Relaxed surfaces of MnFe4Si3 (Amm2)

Miller indices refer to the conventional cell with roughly a = 4.7 Å, b = 11.6 Å, c = 6.8 Å. A slab's termination, or an adsorbate's site, needn't be the most stable one. Unless it was free, the lattice is the bulk crystal's, which may come from another functional.

A (001) slab (24 Fe, 6 Mn and 18 Si atoms, net moment 60.2 μB), relaxed in RPBE with the first 18 atoms held:
48
Lattice="4.7198 0 0 0 11.7314 0 0 0 24.5215" pbc="T T F"
Fe 0 0 10.519
Fe 2.36 5.866 10.571
Si 2.36 3.553 10.942
Si 2.36 8.178 10.942
Mn 0 4.511 11.503
Mn 0 7.22 11.503
Si 2.36 0 11.569
Fe 1.177 1.978 12.305
Fe 3.542 1.978 12.305
Fe 1.177 9.753 12.305
Fe 3.542 9.753 12.305
Si 0 0 12.933
Fe 2.36 4.458 13.128
Fe 2.36 7.273 13.128
Si 0 3.538 13.692
Si 0 8.194 13.692
Fe 0 5.866 13.95
Fe 2.36 0 14.003
Si 2.36 2.341 7.504
Si 2.36 9.39 7.504
Fe 2.36 0 7.786
Mn 0 1.484 7.985
Mn 0 10.248 7.985
Si 2.36 5.866 8.181
Fe 1.177 3.864 8.882
Fe 3.543 3.864 8.882
Fe 1.177 7.868 8.882
Fe 3.543 7.868 8.882
Si 0 5.866 9.305
Fe 2.36 1.435 9.737
Fe 2.36 10.297 9.737
Si 0 2.324 10.255
Si 0 9.408 10.255
Si 2.36 2.335 14.339
Si 2.36 9.396 14.339
Mn 0 1.376 14.878
Mn 0 10.355 14.878
Si 2.36 5.866 15.206
Fe 1.175 3.845 15.754
Fe 3.544 3.845 15.754
Fe 1.175 7.886 15.754
Fe 3.544 7.886 15.754
Si 0 5.866 16.371
Fe 2.36 1.312 16.468
Fe 2.36 10.42 16.468
Fe 0 0 16.901
Si 0 2.304 17.13
Si 0 9.427 17.13

A (001) slab (24 Fe, 6 Mn and 18 Si atoms, net moment 60.8 μB), relaxed in RPBE with the first 26 atoms held:
48
Lattice="4.7198 0 0 0 11.7314 0 0 0 24.5215" pbc="T T F"
Si 2.36 2.341 6.254
Si 2.36 9.39 6.254
Fe 2.36 0 6.536
Mn 0 1.484 6.735
Mn 0 10.248 6.735
Si 2.36 5.866 6.931
Fe 1.177 3.864 7.632
Fe 3.543 3.864 7.632
Fe 1.177 7.868 7.632
Fe 3.543 7.868 7.632
Si 0 5.866 8.055
Fe 2.36 1.435 8.487
Fe 2.36 10.297 8.487
Si 0 2.324 9.005
Si 0 9.408 9.005
Fe 0 0 9.269
Fe 2.36 5.866 9.321
Si 2.36 3.553 9.692
Si 2.36 8.178 9.692
Si 2.36 0 10.319
Mn 0 4.511 10.253
Mn 0 7.22 10.253
Fe 1.177 1.978 11.055
Fe 3.542 1.978 11.055
Fe 1.177 9.753 11.055
Fe 3.542 9.753 11.055
Si 0 0 11.664
Fe 2.36 4.607 11.94
Fe 2.36 7.125 11.94
Si 0 3.538 12.451
Si 0 8.193 12.451
Fe 0 5.866 12.67
Fe 2.36 0 12.777
Si 2.36 2.341 13.085
Si 2.36 9.39 13.085
Mn 0 1.371 13.621
Mn 0 10.36 13.621
Si 2.36 5.866 14.13
Fe 1.173 3.84 14.504
Fe 3.547 3.84 14.504
Fe 1.173 7.892 14.504
Fe 3.547 7.892 14.504
Si 0 5.866 15.125
Fe 2.36 1.315 15.22
Fe 2.36 10.417 15.22
Fe 0 0 15.648
Si 0 2.299 15.881
Si 0 9.432 15.881

A (001) slab (24 Fe, 6 Mn and 18 Si atoms, net moment 60.1 μB), relaxed in RPBE with the first 26 atoms held:
48
Lattice="4.7198 0 0 0 11.7314 0 0 0 24.5215" pbc="T T F"
Si 0 2.304 6.141
Si 0 9.427 6.141
Fe 0 0 6.371
Fe 2.36 1.312 6.803
Fe 2.36 10.42 6.803
Si 0 5.866 6.901
Fe 1.175 3.845 7.517
Fe 3.544 3.845 7.517
Fe 1.175 7.886 7.517
Fe 3.544 7.886 7.517
Si 2.36 5.866 8.066
Mn 0 1.376 8.393
Mn 0 10.355 8.393
Si 2.36 2.335 8.933
Si 2.36 9.396 8.933
Fe 2.36 0 9.269
Fe 0 5.866 9.321
Si 0 3.538 9.579
Si 0 8.194 9.579
Fe 2.36 4.458 10.143
Fe 2.36 7.273 10.143
Si 0 0 10.339
Fe 1.177 1.978 10.967
Fe 3.542 1.978 10.967
Fe 1.177 9.753 10.967
Fe 3.542 9.753 10.967
Si 2.36 0 11.672
Mn 0 4.53 11.812
Mn 0 7.201 11.812
Si 2.36 3.552 12.322
Si 2.36 8.18 12.322
Fe 2.36 5.866 12.615
Fe 0 0 12.782
Si 0 2.325 13.012
Si 0 9.406 13.012
Fe 2.36 1.433 13.52
Fe 2.36 10.299 13.52
Si 0 5.866 13.995
Fe 1.177 3.862 14.382
Fe 3.543 3.862 14.382
Fe 1.177 7.87 14.382
Fe 3.543 7.87 14.382
Si 2.36 5.866 15.04
Mn 0 1.478 15.28
Mn 0 10.253 15.28
Fe 2.36 0 15.465
Si 2.36 2.338 15.755
Si 2.36 9.394 15.755

A (001) slab with O added as an adsorbate (48 Fe, 12 Mn, 1 O and 36 Si atoms, net moment 119.7 μB), relaxed in RPBE with the first 52 atoms held:
97
Lattice="9.4397 0 0 0 11.7314 0 0 0 24.5215" pbc="T T F"
Si 0 2.304 6.141
Si 4.72 2.304 6.141
Si 0 9.427 6.141
Si 4.72 9.427 6.141
Fe 0 0 6.371
Fe 4.72 0 6.371
Fe 2.36 1.312 6.803
Fe 7.08 1.312 6.803
Fe 2.36 10.42 6.803
Fe 7.08 10.42 6.803
Si 0 5.866 6.901
Si 4.72 5.866 6.901
Fe 1.175 3.845 7.517
Fe 3.544 3.845 7.517
Fe 5.895 3.845 7.517
Fe 8.264 3.845 7.517
Fe 1.175 7.886 7.517
Fe 3.544 7.886 7.517
Fe 5.895 7.886 7.517
Fe 8.264 7.886 7.517
Si 2.36 5.866 8.066
Si 7.08 5.866 8.066
Mn 0 1.376 8.393
Mn 4.72 1.376 8.393
Mn 0 10.355 8.393
Mn 4.72 10.355 8.393
Si 2.36 2.335 8.933
Si 7.08 2.335 8.933
Si 2.36 9.396 8.933
Si 7.08 9.396 8.933
Fe 2.36 0 9.269
Fe 7.08 0 9.269
Fe 0 5.866 9.321
Fe 4.72 5.866 9.321
Si 0 3.538 9.579
Si 4.72 3.538 9.579
Si 0 8.194 9.579
Si 4.72 8.194 9.579
Fe 2.36 4.458 10.143
Fe 7.08 4.458 10.143
Fe 2.36 7.273 10.143
Fe 7.08 7.273 10.143
Si 0 0 10.339
Si 4.72 0 10.339
Fe 1.177 1.978 10.967
Fe 3.542 1.978 10.967
Fe 5.897 1.978 10.967
Fe 8.262 1.978 10.967
Fe 1.177 9.753 10.967
Fe 3.542 9.753 10.967
Fe 5.897 9.753 10.967
Fe 8.262 9.753 10.967
Si 2.361 0 11.68
Si 7.085 0 11.671
Mn 0 4.523 11.812
Mn 4.72 4.528 11.806
Mn 0 7.209 11.812
Mn 4.72 7.204 11.806
Si 2.357 3.545 12.32
Si 7.079 3.552 12.318
Si 2.357 8.186 12.32
Si 7.079 8.18 12.318
Fe 2.352 5.866 12.599
Fe 7.092 5.866 12.621
Fe 0.003 0 12.738
Fe 4.74 0 12.778
Si 4.717 2.319 13.018
Si 9.434 2.307 13.04
Si 4.717 9.413 13.018
Si 9.434 9.424 13.04
Fe 2.346 1.423 13.537
Fe 7.083 1.431 13.518
Fe 2.346 10.308 13.537
Fe 7.083 10.3 13.518
Si 4.718 5.866 13.98
Si 9.43 5.866 13.985
Fe 1.173 3.874 14.371
Fe 3.54 3.869 14.356
Fe 5.889 3.871 14.363
Fe 8.255 3.866 14.379
Fe 1.173 7.857 14.371
Fe 3.54 7.862 14.356
Fe 5.889 7.861 14.363
Fe 8.255 7.866 14.379
Si 2.36 5.866 15.025
Si 7.069 5.866 15.04
Mn 4.676 1.423 15.282
Mn 4.676 10.308 15.282
Mn 9.406 1.576 15.383
Mn 9.406 10.156 15.383
Fe 6.934 0 15.473
Fe 2.212 0 15.561
Si 2.397 2.385 15.743
Si 7.026 2.363 15.742
Si 2.397 9.347 15.743
Si 7.026 9.369 15.742
O 0.361 0 16.345

A (001) slab with O added as an adsorbate (48 Fe, 12 Mn, 1 O and 36 Si atoms, net moment 119.8 μB), relaxed in RPBE with the first 52 atoms held:
97
Lattice="9.4397 0 0 0 11.7314 0 0 0 24.5215" pbc="T T F"
Si 0 2.304 6.141
Si 4.72 2.304 6.141
Si 0 9.427 6.141
Si 4.72 9.427 6.141
Fe 0 0 6.371
Fe 4.72 0 6.371
Fe 2.36 1.312 6.803
Fe 7.08 1.312 6.803
Fe 2.36 10.42 6.803
Fe 7.08 10.42 6.803
Si 0 5.866 6.901
Si 4.72 5.866 6.901
Fe 1.175 3.845 7.517
Fe 3.544 3.845 7.517
Fe 5.895 3.845 7.517
Fe 8.264 3.845 7.517
Fe 1.175 7.886 7.517
Fe 3.544 7.886 7.517
Fe 5.895 7.886 7.517
Fe 8.264 7.886 7.517
Si 2.36 5.866 8.066
Si 7.08 5.866 8.066
Mn 0 1.376 8.393
Mn 4.72 1.376 8.393
Mn 0 10.355 8.393
Mn 4.72 10.355 8.393
Si 2.36 2.335 8.933
Si 7.08 2.335 8.933
Si 2.36 9.396 8.933
Si 7.08 9.396 8.933
Fe 2.36 0 9.269
Fe 7.08 0 9.269
Fe 0 5.866 9.321
Fe 4.72 5.866 9.321
Si 0 3.538 9.579
Si 4.72 3.538 9.579
Si 0 8.194 9.579
Si 4.72 8.194 9.579
Fe 2.36 4.458 10.143
Fe 7.08 4.458 10.143
Fe 2.36 7.273 10.143
Fe 7.08 7.273 10.143
Si 0 0 10.339
Si 4.72 0 10.339
Fe 1.177 1.978 10.967
Fe 3.542 1.978 10.967
Fe 5.897 1.978 10.967
Fe 8.262 1.978 10.967
Fe 1.177 9.753 10.967
Fe 3.542 9.753 10.967
Fe 5.897 9.753 10.967
Fe 8.262 9.753 10.967
Si 2.361 0 11.679
Si 7.079 0 11.679
Mn 0 4.525 11.807
Mn 4.72 4.524 11.813
Mn 0 7.206 11.807
Mn 4.72 7.208 11.813
Si 2.362 3.547 12.32
Si 7.078 3.547 12.32
Si 2.362 8.185 12.32
Si 7.078 8.185 12.32
Fe 2.348 5.866 12.61
Fe 7.092 5.866 12.61
Fe 0 0 12.746
Fe 4.72 0 12.757
Si 0 2.312 13.033
Si 4.72 2.309 13.028
Si 0 9.419 13.033
Si 4.72 9.423 13.028
Fe 2.343 1.425 13.534
Fe 7.097 1.425 13.534
Fe 2.343 10.306 13.534
Fe 7.097 10.306 13.534
Si 0 5.866 13.978
Si 4.72 5.866 13.983
Fe 1.179 3.878 14.366
Fe 3.544 3.866 14.365
Fe 5.896 3.866 14.365
Fe 8.26 3.878 14.366
Fe 1.179 7.854 14.366
Fe 3.544 7.866 14.365
Fe 5.896 7.866 14.365
Fe 8.26 7.854 14.366
Si 2.367 5.866 15.031
Si 7.073 5.866 15.031
Mn 4.72 1.415 15.304
Mn 4.72 10.316 15.304
Mn 0 1.661 15.392
Mn 0 10.069 15.392
Fe 2.154 0 15.548
Fe 7.286 0 15.548
Si 2.401 2.374 15.746
Si 7.039 2.374 15.746
Si 2.401 9.357 15.746
Si 7.038 9.357 15.746
O 0 0 16.278

A (001) slab (48 Fe, 12 Mn and 36 Si atoms, net moment 120 μB), relaxed in RPBE with the first 52 atoms held:
96
Lattice="9.4397 0 0 0 11.7314 0 0 0 24.5215" pbc="T T F"
Si 0 2.304 6.141
Si 4.72 2.304 6.141
Si 0 9.427 6.141
Si 4.72 9.427 6.141
Fe 0 0 6.371
Fe 4.72 0 6.371
Fe 2.36 1.312 6.803
Fe 7.08 1.312 6.803
Fe 2.36 10.42 6.803
Fe 7.08 10.42 6.803
Si 0 5.866 6.901
Si 4.72 5.866 6.901
Fe 1.175 3.845 7.517
Fe 3.544 3.845 7.517
Fe 5.895 3.845 7.517
Fe 8.264 3.845 7.517
Fe 1.175 7.886 7.517
Fe 3.544 7.886 7.517
Fe 5.895 7.886 7.517
Fe 8.264 7.886 7.517
Si 2.36 5.866 8.066
Si 7.08 5.866 8.066
Mn 0 1.376 8.393
Mn 4.72 1.376 8.393
Mn 0 10.355 8.393
Mn 4.72 10.355 8.393
Si 2.36 2.335 8.933
Si 7.08 2.335 8.933
Si 2.36 9.396 8.933
Si 7.08 9.396 8.933
Fe 2.36 0 9.269
Fe 7.08 0 9.269
Fe 0 5.866 9.321
Fe 4.72 5.866 9.321
Si 0 3.538 9.579
Si 4.72 3.538 9.579
Si 0 8.194 9.579
Si 4.72 8.194 9.579
Fe 2.36 4.458 10.143
Fe 7.08 4.458 10.143
Fe 2.36 7.273 10.143
Fe 7.08 7.273 10.143
Si 0 0 10.339
Si 4.72 0 10.339
Fe 1.177 1.978 10.967
Fe 3.542 1.978 10.967
Fe 5.897 1.978 10.967
Fe 8.262 1.978 10.967
Fe 1.177 9.753 10.967
Fe 3.542 9.753 10.967
Fe 5.897 9.753 10.967
Fe 8.262 9.753 10.967
Si 2.365 0 11.675
Si 7.086 0 11.671
Mn 4.718 4.529 11.811
Mn 9.437 4.53 11.812
Mn 4.718 7.202 11.811
Mn 9.437 7.202 11.812
Si 2.357 3.551 12.322
Si 7.076 3.551 12.322
Si 2.357 8.18 12.322
Si 7.076 8.181 12.322
Fe 2.352 5.866 12.613
Fe 7.078 5.866 12.614
Fe 0.003 0 12.768
Fe 4.719 0 12.78
Si 4.716 2.324 13.013
Si 9.436 2.324 13.012
Si 4.716 9.407 13.013
Si 9.436 9.408 13.012
Fe 2.353 1.432 13.523
Fe 7.081 1.43 13.523
Fe 2.353 10.3 13.523
Fe 7.081 10.301 13.523
Si 4.717 5.866 13.993
Si 9.436 5.866 13.996
Fe 1.172 3.862 14.38
Fe 3.537 3.863 14.382
Fe 5.893 3.862 14.379
Fe 8.257 3.862 14.384
Fe 1.172 7.87 14.38
Fe 3.537 7.868 14.382
Fe 5.893 7.869 14.379
Fe 8.257 7.869 14.384
Si 2.355 5.866 15.038
Si 7.074 5.866 15.039
Mn 4.707 1.478 15.278
Mn 9.43 1.486 15.283
Mn 9.43 10.245 15.283
Mn 4.707 10.253 15.278
Fe 2.347 0 15.473
Fe 7.06 0 15.473
Si 2.353 2.342 15.758
Si 7.068 2.339 15.757
Si 2.353 9.39 15.758
Si 7.068 9.392 15.757
